Relaxed structures from a DFT study of interstitial H next to interstitial H in ZnSe (F-43m)

They can include metastable forms and reference structures, such as a clean host or a free molecule. Learned potentials proposed many of the starting structures, and made any amorphous part.

A periodic cell (H2Se128Zn128), relaxed in DD-r2SCAN (15.6% exact exchange):
258
Lattice="-11.3277 11.3277 11.3277 11.3277 -11.3277 11.3277 11.3277 11.3277 -11.3277" pbc="T T T"
Se 9.909 9.912 -9.911
Zn 11.325 8.495 -8.497
Se 9.911 7.079 -7.08
Se 7.079 9.912 -7.081
Se 12.74 9.912 -7.082
Zn 5.663 5.665 -5.662
Zn 11.327 5.665 -5.663
Zn 8.494 8.495 -5.666
Zn 14.155 8.495 -5.668
Zn 5.665 11.328 -5.665
Zn 11.324 11.328 -5.667
Zn 5.666 16.985 -5.655
Se 4.25 9.912 -4.251
Se 9.908 9.912 -4.25
Se 4.247 4.247 -4.248
Se 15.575 4.249 -4.247
Se 9.913 4.252 -4.244
Se 7.079 7.08 -4.248
Se 12.742 7.08 -4.248
Se 7.079 12.743 -4.247
Se 4.245 15.572 -4.243
Zn 5.662 2.835 -2.828
Zn 11.328 2.833 -2.83
Zn 2.833 5.663 -2.833
Zn 8.494 5.666 -2.83
Zn 14.16 5.667 -2.831
Zn 5.664 8.496 -2.832
Zn 11.323 8.495 -2.836
Zn 2.835 11.328 -2.836
Zn 8.494 11.327 -2.832
Zn 5.664 14.158 -2.83
Zn 2.83 16.991 -2.83
Se 4.248 1.415 -1.415
Se 9.912 1.417 -1.414
Se 15.577 1.417 -1.414
Se 1.42 4.244 -1.418
Se 7.08 4.249 -1.414
Se 12.744 4.249 -1.416
Se 18.407 4.246 -1.419
Se 4.249 7.079 -1.417
Se 9.91 7.081 -1.415
Se 1.422 9.911 -1.422
Se 7.079 9.912 -1.416
Se 12.736 9.913 -1.422
Se 4.248 12.743 -1.415
Se 1.415 15.574 -1.415
Se 7.079 15.574 -1.413
Se 4.246 18.407 -1.414
Se 1.413 21.239 -1.413
Zn -0.002 0.001 0.002
Zn 5.663 -0.001 0
Zn 11.328 0 0.001
Zn 16.992 0.001 0.001
Zn 2.833 2.83 0.001
Zn 8.494 2.831 0.001
Zn 14.157 2.831 0
Zn 0.008 5.657 0.003
Zn 5.664 5.665 0.001
Zn 11.323 5.661 -0.001
Zn 16.985 5.659 -0.005
Zn 2.833 8.495 -0.001
Zn 8.495 8.497 0
Zn 14.144 8.494 -0.002
Zn 0.014 11.33 -0.002
Zn 5.663 11.327 0
Zn 2.835 14.163 -0.001
Zn 8.494 14.158 0.001
Zn 0.001 16.992 0
Se 4.247 -1.416 1.416
Se 9.911 -1.416 1.416
Se 15.577 -1.416 1.416
Se 1.416 1.416 1.416
Se 7.079 1.415 1.416
Se 12.743 1.416 1.417
Se 18.407 1.418 1.416
Se -1.414 4.246 1.416
Se 4.25 4.246 1.416
Se 9.909 4.246 1.417
Se 15.572 4.247 1.416
Se 1.423 7.075 1.416
Se 7.079 7.081 1.416
Se 12.736 7.075 1.417
Se -1.38 9.912 1.416
Se 4.247 9.911 1.416
Se 9.911 9.912 1.416
Se 1.423 12.748 1.417
Se 7.079 12.742 1.416
Se -1.413 15.577 1.416
Se 4.249 15.577 1.417
Se 1.416 18.408 1.416
Zn 5.663 -2.831 2.832
Zn 11.327 -2.832 2.832
Zn 16.992 -2.833 2.831
Zn 2.831 0 2.832
Zn 8.495 -0.001 2.832
Zn 14.161 0.001 2.831
Zn 19.822 0.001 2.831
Zn 0.001 2.831 2.833
Zn 5.664 2.831 2.832
Zn 11.325 2.83 2.831
Zn 16.991 2.834 2.832
Zn -2.827 5.659 2.837
Zn 2.835 5.661 2.833
Zn 8.495 5.665 2.831
Zn 14.15 5.657 2.83
Zn 0.015 8.493 2.834
Zn 5.663 8.497 2.832
Zn 11.325 8.495 2.834
Zn 2.833 11.328 2.834
Zn 8.495 11.327 2.832
Zn 0.008 14.166 2.83
Zn 5.663 14.158 2.831
Zn -2.832 16.99 2.832
Zn 2.833 16.993 2.831
Zn -2.798 11.341 2.866
Se 4.247 -4.247 4.247
Se 9.912 -4.249 4.247
Se 7.079 -1.416 4.249
Se 12.746 -1.416 4.245
Se -1.418 1.417 4.247
Se 4.246 1.417 4.247
Se 9.911 1.415 4.247
Se 15.576 1.417 4.248
Se 1.415 4.249 4.248
Se 7.079 4.249 4.246
Se 12.739 4.244 4.25
Se -1.415 7.084 4.249
Se 4.248 7.081 4.248
Se 9.91 7.079 4.249
Se 7.079 9.912 4.248
Se 4.249 12.744 4.249
Se 9.91 12.743 4.248
Se 1.419 15.579 4.25
Se 7.079 15.574 4.246
Se -4.248 4.247 4.251
Se 15.557 7.064 4.267
Se -4.248 9.912 4.285
Se 1.423 9.912 4.254
Se 12.736 9.911 4.254
Se -1.398 12.76 4.267
Se -4.249 15.577 4.251
Zn 8.497 -2.833 5.662
Zn 14.162 -2.832 5.661
Zn 5.662 0.001 5.662
Zn 11.331 0.001 5.66
Zn -2.832 2.831 5.666
Zn 2.83 2.833 5.662
Zn 8.496 2.835 5.66
Zn 14.159 2.831 5.664
Zn -0.002 5.667 5.663
Zn 5.664 5.666 5.662
Zn 11.325 5.663 5.665
Zn -2.83 8.494 5.68
Zn 2.836 8.495 5.668
Zn 8.495 8.496 5.665
Zn 14.149 8.499 5.674
Zn -5.667 11.33 5.679
Zn 0.009 11.325 5.674
Zn 5.664 11.327 5.665
Zn 11.323 11.328 5.668
Zn -2.835 14.167 5.673
Zn 2.833 14.16 5.665
Zn 8.494 14.158 5.662
Zn 5.662 16.988 5.66
Se 7.08 -4.253 7.073
Se 12.748 -4.25 7.074
Se 4.241 -1.415 7.073
Se 9.917 -1.417 7.073
Se 1.41 1.418 7.075
Se 7.079 1.421 7.073
Se 12.744 1.416 7.08
Se -1.417 4.249 7.08
Se 9.911 4.247 7.081
Se 4.245 4.252 7.076
Se -4.249 7.075 7.088
Se 1.416 7.08 7.081
Se 7.079 7.08 7.08
Se 12.738 7.078 7.086
Se -7.086 9.911 7.087
Se -1.411 9.913 7.088
Se 4.25 9.912 7.083
Se 9.908 9.912 7.083
Se -4.248 12.749 7.087
Se 1.421 12.746 7.086
Se 7.079 12.743 7.08
Zn 11.327 -8.497 8.496
Zn 8.492 -5.671 8.487
Zn 5.661 -2.834 8.481
Zn 11.337 -2.829 8.486
Zn 2.821 -0.003 8.486
Zn 8.497 0.002 8.481
Zn -0.003 2.833 8.495
Zn 5.666 2.839 8.487
Zn 11.326 2.829 8.497
Zn -2.832 5.661 8.5
Zn 2.831 5.665 8.496
Zn 8.496 5.665 8.494
Zn -5.666 8.495 8.498
Zn 0.003 8.495 8.501
Zn 5.665 8.495 8.498
Zn 11.324 8.496 8.5
Zn -8.5 11.328 8.5
Zn -2.831 11.329 8.498
Zn 2.835 11.327 8.5
Zn 8.494 11.328 8.498
Zn 5.663 14.159 8.494
Se 9.911 -9.911 9.912
Se 9.929 -4.264 9.893
Se 4.246 -4.243 9.911
Se 7.079 -1.416 9.876
Se -1.418 1.417 9.911
Se 4.229 1.432 9.894
Se 9.912 1.411 9.911
Se 7.079 4.25 9.909
Se 1.411 4.252 9.91
Se -1.417 7.081 9.913
Se 4.248 7.079 9.913
Se 9.91 7.079 9.914
Se -4.249 9.912 9.912
Se 1.418 9.912 9.915
Se 7.079 9.912 9.914
Zn 8.495 -8.494 11.328
Zn 8.529 -2.846 11.294
Zn -0.003 0.001 11.326
Zn 5.629 0.014 11.294
Zn 2.822 2.839 11.331
Zn 8.501 2.837 11.322
Zn -5.664 5.665 11.329
Zn -0.003 5.666 11.329
Zn 5.663 5.662 11.328
Zn -8.497 8.496 11.329
Zn -2.833 8.497 11.328
Zn 2.833 8.495 11.33
Zn 8.494 8.495 11.329
Se 7.079 -4.271 12.744
H 7.078 -1.785 12.745
Se 4.211 -1.416 12.744
H 7.081 -1.047 12.743
Se 1.408 1.421 12.743
Se 7.079 1.439 12.744
Se -1.419 4.249 12.744
Se 4.244 4.249 12.744
Se -4.249 7.081 12.744
Se 1.415 7.08 12.744
Se 7.079 7.078 12.744
Zn 5.629 -2.845 14.194
Zn 2.816 0.002 14.162
Zn -0.005 2.835 14.161
Zn 5.658 2.837 14.165
Zn -2.834 5.665 14.16
Zn 2.829 5.665 14.16
Se 4.246 1.411 15.577
Se 1.416 4.247 15.576
Se 4.249 7.079 15.574
Zn 2.832 2.829 16.991
Zn 0 5.663 16.99
Se 1.415 1.416 18.408
Se -1.415 4.244 18.404

A periodic cell (H2Se128Zn128, charge +2), relaxed in r2SCAN:
258
Lattice="-11.333 11.333 11.333 11.333 -11.333 11.333 11.333 11.333 -11.333" pbc="T T T"
Zn 11.324 8.508 -8.495
Se 9.912 7.087 -7.083
Se 7.083 9.918 -7.083
Se 12.748 9.915 -7.082
Se 9.909 12.742 -7.08
Zn 11.321 5.676 -5.662
Zn 8.498 8.503 -5.673
Se 7.088 7.083 -4.253
Se 9.919 9.915 -4.252
Se 7.079 12.751 -4.257
Se 15.58 4.249 -4.249
Se 4.262 4.259 -4.245
Se 9.916 4.251 -4.248
Se 12.746 7.083 -4.247
Zn 5.649 8.481 -2.865
Zn 8.507 11.344 -2.867
Zn 5.663 14.174 -2.864
Zn 11.324 2.836 -2.827
Zn 16.983 2.856 -2.802
Zn 8.502 5.668 -2.841
Zn 14.161 5.671 -2.829
Zn 11.334 8.503 -2.839
Zn 2.838 16.997 -2.832
Se 4.2 12.771 -1.46
Se 4.266 1.421 -1.401
Se 9.916 1.414 -1.414
Se 7.096 4.234 -1.43
Se 12.748 4.248 -1.418
Se 1.419 4.255 -1.41
Se 4.244 7.082 -1.418
Se 9.915 7.087 -1.41
Se 7.082 9.912 -1.444
Zn 5.645 5.604 -0.053
Zn 2.757 8.481 -0.062
Zn 5.564 11.268 -0.149
Zn 0.003 -0.001 0.01
Zn 5.674 -0.007 0.008
Zn 11.329 0 0.004
Zn 16.994 0.005 0.01
Zn 2.825 2.822 -0.002
Zn 8.502 2.821 0.004
Zn 14.162 2.833 0.004
Zn 19.828 2.834 0.008
Zn 11.336 5.658 -0.002
Zn 8.458 8.48 -0.04
Zn 2.798 14.178 -0.006
Zn -0.006 17 0.007
Se 6.864 12.954 1.205
Se 4.254 -1.416 1.425
Se 9.915 -1.418 1.417
Se 15.583 -1.415 1.417
Se 21.246 -1.412 1.417
Se 1.416 1.415 1.422
Se 7.086 1.414 1.419
Se 12.749 1.415 1.415
Se 18.416 1.415 1.416
Se -1.421 4.248 1.419
Se 4.242 4.245 1.42
Se 9.917 4.25 1.416
Se 15.592 4.239 1.412
Se 7.09 7.037 1.4
Se 1.405 7.077 1.418
Se 12.784 7.056 1.401
Se 4.183 9.941 1.378
Se 9.984 9.859 1.368
Se 1.396 12.757 1.409
Se 4.208 15.623 1.398
Se 1.402 18.429 1.415
H 7.662 12.059 2.062
Zn 5.218 8.083 2.433
Zn 5.664 -2.829 2.841
Zn 11.335 -2.83 2.829
Zn 17.003 -2.827 2.831
Zn 2.831 -0.005 2.836
Zn 8.499 -0.006 2.834
Zn 14.164 -0.001 2.833
Zn 19.828 -0.002 2.833
Zn -0.018 2.816 2.829
Zn 5.657 2.811 2.826
Zn 11.337 2.825 2.833
Zn 17.002 2.827 2.834
Zn 2.77 5.607 2.83
Zn 14.192 5.647 2.838
Zn 11.419 8.44 2.839
Zn -0.03 8.49 2.824
Zn 2.754 11.343 2.848
Zn -0.02 14.176 2.838
Zn -2.836 17.003 2.835
Zn 2.801 17.033 2.845
Zn 8.512 5.615 2.868
Zn 5.556 14.294 2.906
Zn 9.133 11.034 3.203
H 6.763 9.209 3.433
Se 9.918 -4.248 4.249
Se 7.082 -1.417 4.249
Se 12.748 -1.418 4.247
Se 9.915 1.415 4.243
Se 15.583 1.414 4.247
Se 12.756 4.243 4.243
Se 18.414 4.247 4.249
Se 9.94 7.067 4.244
Se 4.209 12.762 4.235
Se -4.249 15.585 4.249
Se 1.402 15.592 4.248
Se 4.246 -4.248 4.253
Se 15.593 -4.24 4.252
Se 4.248 1.412 4.251
Se 1.389 4.224 4.264
Se 7.081 4.225 4.252
Se 4.195 7.035 4.287
Se -1.425 7.079 4.251
Se 1.382 9.916 4.25
Se -1.425 12.754 4.25
Se 7.306 10.082 4.493
Zn 11.336 -5.656 5.664
Zn 5.654 -5.647 5.682
Zn 2.828 -2.829 5.671
Zn 8.495 -2.831 5.662
Zn 14.162 -2.835 5.657
Zn 0.003 0.001 5.661
Zn 5.667 -0.004 5.665
Zn 11.324 -0.007 5.655
Zn 16.996 -0.003 5.657
Zn -2.833 2.836 5.658
Zn 2.836 2.824 5.667
Zn 8.509 2.812 5.676
Zn 14.169 2.827 5.66
Zn 5.692 5.623 5.675
Zn 11.361 5.638 5.68
Zn -5.663 5.667 5.662
Zn -0.014 5.667 5.667
Zn -2.837 8.506 5.662
Zn 2.776 8.52 5.673
Zn -5.66 11.332 5.667
Zn -0.029 11.345 5.679
Zn -2.839 14.171 5.668
Zn 2.792 14.195 5.688
Zn -5.662 17.001 5.66
Zn 8.653 8.37 5.831
Zn 5.512 11.475 5.8
Se 9.924 -7.073 7.092
Se 7.085 -4.248 7.084
Se 12.749 -4.247 7.082
Se 4.252 -1.419 7.081
Se 9.907 -1.415 7.074
Se 15.577 -1.417 7.077
Se 1.42 1.412 7.082
Se 7.081 1.413 7.083
Se 12.732 1.423 7.064
Se -1.422 4.247 7.086
Se 4.247 4.249 7.084
Se 9.914 4.249 7.081
Se 15.577 4.255 7.073
Se -4.254 7.091 7.075
Se 1.408 7.079 7.087
Se 7.076 7.062 7.104
Se 12.755 7.081 7.084
Se -7.077 9.918 7.084
Se -1.424 9.915 7.087
Se 4.231 9.898 7.092
Se 9.973 9.934 7.132
Se -4.247 12.746 7.082
Se 1.407 12.747 7.087
Se 7.092 12.754 7.112
Zn 11.336 -8.493 8.514
Zn 8.495 -5.658 8.507
Zn 14.157 -5.673 8.49
Zn 5.667 -2.831 8.499
Zn 11.309 -2.841 8.481
Zn 2.846 0.001 8.492
Zn 8.495 -0.004 8.498
Zn 14.131 -0.006 8.457
Zn 0.018 2.843 8.482
Zn 5.672 2.829 8.498
Zn 11.327 2.829 8.498
Zn 8.511 5.642 8.525
Zn -2.828 5.691 8.477
Zn 2.836 5.671 8.5
Zn -5.662 8.503 8.5
Zn -0.008 8.504 8.503
Zn 5.673 8.5 8.526
Zn 11.379 8.482 8.546
Zn -8.466 11.326 8.527
Zn -2.837 11.333 8.505
Zn 2.81 11.339 8.519
Zn 8.513 11.325 8.545
Zn -5.666 14.155 8.49
Se 9.923 -9.909 9.926
Se 7.087 -7.079 9.921
Se 4.256 -4.254 9.911
Se 9.913 -4.248 9.918
Se 1.429 -1.422 9.91
Se 7.081 -1.417 9.915
Se 12.718 -1.406 9.891
Se -1.404 1.408 9.906
Se 4.255 1.415 9.912
Se 9.907 1.42 9.911
Se 7.079 4.244 9.922
Se -4.266 4.276 9.891
Se 1.42 4.252 9.915
Se 12.736 4.258 9.909
Se -7.088 7.091 9.912
Se -1.419 7.083 9.917
Se 4.249 7.085 9.917
Se 9.916 7.084 9.92
Se -9.897 9.924 9.936
Se -4.25 9.915 9.919
Se 1.41 9.913 9.921
Se 7.082 9.916 9.926
Se 4.246 12.746 9.917
Zn -2.736 2.943 11.223
Zn 5.667 -5.664 11.337
Zn 11.317 -5.675 11.329
Zn 2.855 -2.832 11.326
Zn 8.491 -2.834 11.331
Zn 0.065 0.035 11.303
Zn 5.673 0.002 11.331
Zn 11.307 0 11.327
Zn 2.86 2.848 11.317
Zn 8.497 2.831 11.337
Zn -5.669 5.697 11.328
Zn 0.018 5.686 11.323
Zn 5.672 5.671 11.335
Zn -8.49 8.501 11.348
Zn -2.831 8.506 11.332
Zn 2.836 8.506 11.335
Zn 8.504 8.496 11.345
Se 7.083 -4.251 12.75
Se 4.258 -1.418 12.748
Se 9.907 -1.416 12.747
Se 1.449 1.42 12.747
Se 7.082 1.417 12.75
Se 4.257 4.256 12.749
Se 9.91 4.253 12.749
Se 1.423 7.088 12.75
Se -1.401 4.262 12.756
Se -4.251 7.088 12.751
Se 7.083 7.086 12.751
Zn 0.091 2.889 14.128
Zn 8.493 -5.67 14.166
Zn 5.673 -2.835 14.165
Zn 2.864 -0.002 14.17
Zn 8.493 0.002 14.167
Zn 5.673 2.837 14.163
Zn -2.83 5.691 14.161
Zn 2.856 5.688 14.16
Se 4.254 -4.25 15.58
Se 1.431 -1.417 15.588
Se 7.082 -1.415 15.58
Se 4.259 1.42 15.585
Se -4.246 4.262 15.589
Se 1.448 4.277 15.591
Se -1.286 1.522 15.674
Zn 2.854 -2.844 17.011
Zn 2.86 2.845 16.999
Zn -2.862 2.874 17.047
Zn 0.107 0.005 17.078
Se 1.469 1.443 18.459

A periodic cell (H2Se128Zn128), relaxed in r2SCAN:
258
Lattice="-11.333 11.333 11.333 11.333 -11.333 11.333 11.333 11.333 -11.333" pbc="T T T"
Se 9.914 9.916 -9.916
Zn 11.33 8.499 -8.501
Se 9.915 7.082 -7.083
Se 7.082 9.916 -7.085
Se 12.746 9.917 -7.086
Zn 5.665 5.667 -5.664
Zn 11.333 5.667 -5.666
Zn 8.498 8.499 -5.668
Zn 14.161 8.499 -5.671
Zn 5.667 11.334 -5.668
Zn 11.329 11.333 -5.67
Zn 5.668 16.993 -5.657
Se 4.249 4.249 -4.25
Se 12.748 7.083 -4.25
Se 4.252 9.916 -4.253
Se 9.913 9.917 -4.253
Se 9.918 4.253 -4.245
Se 15.582 4.251 -4.249
Se 7.083 7.084 -4.249
Se 7.082 12.749 -4.249
Se 4.247 15.579 -4.245
Zn 5.665 2.836 -2.829
Zn 11.333 2.834 -2.831
Zn 2.835 5.666 -2.834
Zn 8.498 5.668 -2.831
Zn 14.167 5.669 -2.832
Zn 5.667 8.5 -2.833
Zn 11.328 8.499 -2.837
Zn 2.837 11.334 -2.837
Zn 8.498 11.333 -2.833
Zn 5.667 14.164 -2.831
Zn 2.832 16.999 -2.831
Se 4.249 1.416 -1.415
Se 9.917 1.417 -1.415
Se 15.584 1.418 -1.415
Se 1.42 4.246 -1.418
Se 18.415 4.248 -1.42
Se 7.083 4.251 -1.414
Se 12.75 4.251 -1.416
Se 4.251 7.082 -1.418
Se 9.915 7.084 -1.416
Se 1.423 9.916 -1.422
Se 7.083 9.916 -1.416
Se 12.742 9.917 -1.422
Se 4.25 12.749 -1.416
Se 1.415 15.582 -1.416
Se 7.082 15.581 -1.414
Se 4.248 18.415 -1.415
Se 1.413 21.249 -1.413
Zn -0.003 0.001 0.002
Zn 5.666 -0.001 0
Zn 11.333 0 0.001
Zn 17 0.001 0.001
Zn 2.834 2.832 0.001
Zn 8.498 2.832 0.001
Zn 14.164 2.832 0
Zn 0.008 5.66 0.003
Zn 5.666 5.668 0.001
Zn 11.328 5.663 -0.001
Zn 16.993 5.661 -0.006
Zn 2.835 8.499 -0.001
Zn 8.499 8.501 0
Zn 14.15 8.498 -0.002
Zn 0.015 11.335 -0.002
Zn 5.666 11.332 0
Zn 2.837 14.17 -0.001
Zn 0.001 17 0
Se 4.249 -1.417 1.417
Se 9.916 -1.417 1.417
Se 15.584 -1.417 1.417
Se 1.416 1.416 1.417
Se 7.083 1.415 1.417
Se 12.749 1.416 1.417
Se 18.416 1.419 1.417
Se -1.414 4.248 1.417
Se 4.251 4.248 1.417
Se 9.913 4.248 1.417
Se 15.579 4.248 1.417
Se 1.423 7.078 1.416
Se 7.083 7.085 1.417
Se 12.742 7.078 1.417
Se -1.38 9.916 1.417
Se 4.249 9.916 1.417
Se 9.916 9.916 1.417
Se 7.083 12.748 1.417
Se 1.423 12.755 1.418
Se -1.414 15.585 1.417
Se 4.252 15.584 1.417
Se 1.416 18.417 1.417
Zn 5.666 -2.832 2.834
Zn 11.333 -2.833 2.833
Zn 17 -2.834 2.833
Zn 2.832 -0.001 2.833
Zn 8.499 -0.001 2.834
Zn 14.168 0.001 2.832
Zn 19.831 0.001 2.833
Zn 0.001 2.832 2.834
Zn 5.667 2.832 2.833
Zn 11.33 2.831 2.833
Zn 16.999 2.835 2.834
Zn -2.828 5.661 2.84
Zn 2.837 5.663 2.835
Zn 8.499 5.668 2.833
Zn 14.157 5.66 2.831
Zn 0.015 8.498 2.836
Zn 5.666 8.501 2.833
Zn 11.33 8.499 2.835
Zn 2.835 11.334 2.835
Zn 8.499 11.332 2.833
Zn 0.008 14.173 2.831
Zn 5.666 14.165 2.833
Zn -2.834 16.998 2.834
Zn 2.835 17.001 2.833
Zn -2.8 11.347 2.867
Se 9.917 -4.251 4.248
Se 4.249 -4.249 4.249
Se 12.752 -1.417 4.247
Se -1.419 1.418 4.249
Se 4.248 1.417 4.248
Se 9.916 1.416 4.249
Se 15.583 1.417 4.25
Se 7.082 4.251 4.248
Se 4.25 7.084 4.25
Se 9.915 12.749 4.25
Se 7.082 -1.417 4.251
Se -4.25 4.248 4.254
Se 12.745 4.246 4.252
Se 1.415 4.251 4.25
Se -1.416 7.088 4.252
Se 9.914 7.082 4.252
Se 15.564 7.067 4.269
Se -4.251 9.916 4.288
Se 1.423 9.917 4.256
Se 7.082 9.916 4.25
Se 12.742 9.916 4.256
Se -1.399 12.766 4.269
Se 4.251 12.75 4.251
Se -4.251 15.585 4.254
Se 1.42 15.586 4.252
Zn 8.501 -2.834 5.665
Zn 14.169 -2.833 5.663
Zn 5.664 0.001 5.665
Zn 11.337 0.001 5.662
Zn -2.833 2.832 5.669
Zn 2.832 2.834 5.665
Zn 8.5 2.837 5.663
Zn 14.166 2.832 5.667
Zn -0.002 5.669 5.666
Zn 5.667 5.668 5.665
Zn 11.33 5.666 5.668
Zn -2.831 8.498 5.683
Zn 2.837 8.499 5.671
Zn 8.498 8.5 5.667
Zn 14.156 8.503 5.677
Zn -5.67 11.335 5.682
Zn 0.009 11.33 5.677
Zn 5.667 11.333 5.667
Zn 11.328 11.334 5.671
Zn -2.836 14.173 5.676
Zn 2.835 14.167 5.668
Zn 8.498 14.165 5.665
Zn 5.665 16.996 5.663
Se 7.083 -4.255 7.076
Se 12.754 -4.252 7.078
Se 4.243 -1.416 7.076
Se 9.922 -1.417 7.076
Se 1.411 1.419 7.078
Se 7.082 1.422 7.076
Se 12.75 1.416 7.083
Se 9.916 4.249 7.084
Se -1.417 4.251 7.083
Se 4.247 4.253 7.079
Se -4.251 7.078 7.091
Se 1.417 7.083 7.084
Se 7.082 7.084 7.083
Se 12.744 7.081 7.089
Se -7.09 9.916 7.091
Se -1.411 9.917 7.091
Se 4.252 9.917 7.086
Se 9.913 9.916 7.086
Se 7.083 12.749 7.083
Se -4.25 12.755 7.091
Se 1.421 12.752 7.089
Zn 11.332 -8.501 8.5
Zn 8.497 -5.673 8.491
Zn 5.663 -2.835 8.484
Zn 11.342 -2.83 8.49
Zn 2.823 -0.003 8.49
Zn 8.502 0.002 8.484
Zn -0.003 2.834 8.499
Zn 5.668 2.84 8.491
Zn 11.331 2.83 8.501
Zn -2.833 5.663 8.504
Zn 2.832 5.667 8.5
Zn 8.499 5.668 8.498
Zn -5.669 8.499 8.502
Zn 0.004 8.499 8.505
Zn 5.667 8.499 8.502
Zn 11.329 8.5 8.504
Zn -8.505 11.334 8.505
Zn -2.832 11.334 8.502
Zn 2.836 11.333 8.504
Zn 8.498 11.334 8.502
Zn 5.665 14.165 8.498
Se 9.915 -9.916 9.917
Se 9.934 -4.266 9.898
Se 4.248 -4.245 9.915
Se 7.083 -1.417 9.879
Se -1.419 1.417 9.915
Se 4.231 1.433 9.898
Se 9.917 1.412 9.915
Se 1.412 4.253 9.915
Se 7.083 4.252 9.913
Se -1.417 7.084 9.918
Se 4.25 7.082 9.917
Se 9.914 7.082 9.918
Se -4.251 9.916 9.916
Se 1.419 9.917 9.92
Se 7.082 9.916 9.919
Zn 8.499 -8.498 11.333
Zn 8.533 -2.848 11.3
Zn -0.003 0.001 11.332
Zn 5.632 0.014 11.3
Zn -2.834 2.832 11.334
Zn 2.824 2.84 11.336
Zn 8.505 2.839 11.327
Zn -5.666 5.668 11.334
Zn -0.003 5.668 11.334
Zn 5.666 5.665 11.333
Zn -8.501 8.5 11.334
Zn -2.834 8.501 11.333
Zn 2.835 8.499 11.335
Zn 8.498 8.499 11.334
Se 7.083 -4.275 12.75
H 7.083 -1.788 12.749
Se 4.212 -1.417 12.75
Se 1.409 1.422 12.749
Se 7.082 1.442 12.75
Se -1.42 4.251 12.75
Se -4.251 7.085 12.75
Se 1.416 7.084 12.75
H 7.081 -1.046 12.751
Se 4.246 4.252 12.75
Se 7.082 7.081 12.75
Zn 5.632 -2.848 14.2
Zn 2.817 0.002 14.169
Zn -0.005 2.837 14.168
Zn 5.66 2.839 14.173
Zn -2.835 5.668 14.166
Zn 2.831 5.667 14.167
Se 4.248 1.412 15.585
Se -4.25 4.248 15.581
Se 1.417 4.249 15.583
Se 4.251 7.082 15.582
Zn 2.834 2.83 16.999
Zn 0 5.666 16.998
Se 1.415 1.416 18.417
Se -1.415 4.246 18.412
